Relaxed structures: P63mc GaN(11-20) on Pna21 CdP2(100)

1 cell of GaN(11-20) on 1 of CdP2(100), with [0001] along [001]; the film is strained by −0.2% and −2.0% in the plane and +0.9% along its normal. The learned potential PET-MAD placed the film on the substrate, for up to three pairs of terminations. DFT then relaxed up to 6 Å on each side of the interface, with the rest of the substrate held and the rest of the film rigid, and the same atoms of each slab alone.

The strained slab of P63mc GaN(11-20) alone (24 Ga and 24 N atoms), relaxed in r2SCAN+rVV10:
48
Lattice="5.1701 0 0 0 5.4024 0 0 0 30.72" pbc="T T F"
N 4.144 0.565 6.525
N 1.559 2.435 6.525
Ga 0.782 0.769 6.739
Ga 3.367 2.231 6.739
Ga 0.91 3.311 8.1
N 4.139 3.287 8.14
N 1.554 5.116 8.14
Ga 3.495 5.092 8.1
N 4.129 0.577 9.742
N 1.544 2.425 9.743
Ga 0.904 0.602 9.761
Ga 3.489 2.4 9.761
Ga 0.908 3.296 11.345
N 4.134 3.288 11.349
N 1.549 5.116 11.35
Ga 3.493 5.108 11.344
Ga 0.908 0.595 12.949
N 4.133 0.587 12.948
N 1.547 2.416 12.949
Ga 3.492 2.408 12.948
Ga 0.908 3.296 14.554
N 4.133 3.288 14.553
N 1.547 5.117 14.555
Ga 3.492 5.109 14.553
Ga 0.908 0.595 16.16
N 4.133 0.587 16.159
N 1.547 2.416 16.16
Ga 3.492 2.408 16.159
Ga 0.908 3.296 17.766
N 4.133 3.288 17.765
N 1.547 5.117 17.766
Ga 3.492 5.109 17.765
Ga 0.908 0.595 19.371
N 4.133 0.587 19.37
N 1.547 2.416 19.371
Ga 3.492 2.408 19.37
Ga 0.901 3.303 20.954
N 4.126 3.278 20.978
N 1.54 5.126 20.979
Ga 3.486 5.101 20.952
Ga 0.909 0.612 22.616
N 4.137 0.583 22.575
N 1.552 2.418 22.577
Ga 3.493 2.389 22.616
Ga 0.781 3.478 23.97
Ga 3.366 4.923 23.965
N 4.146 3.26 24.195
N 1.561 5.142 24.196
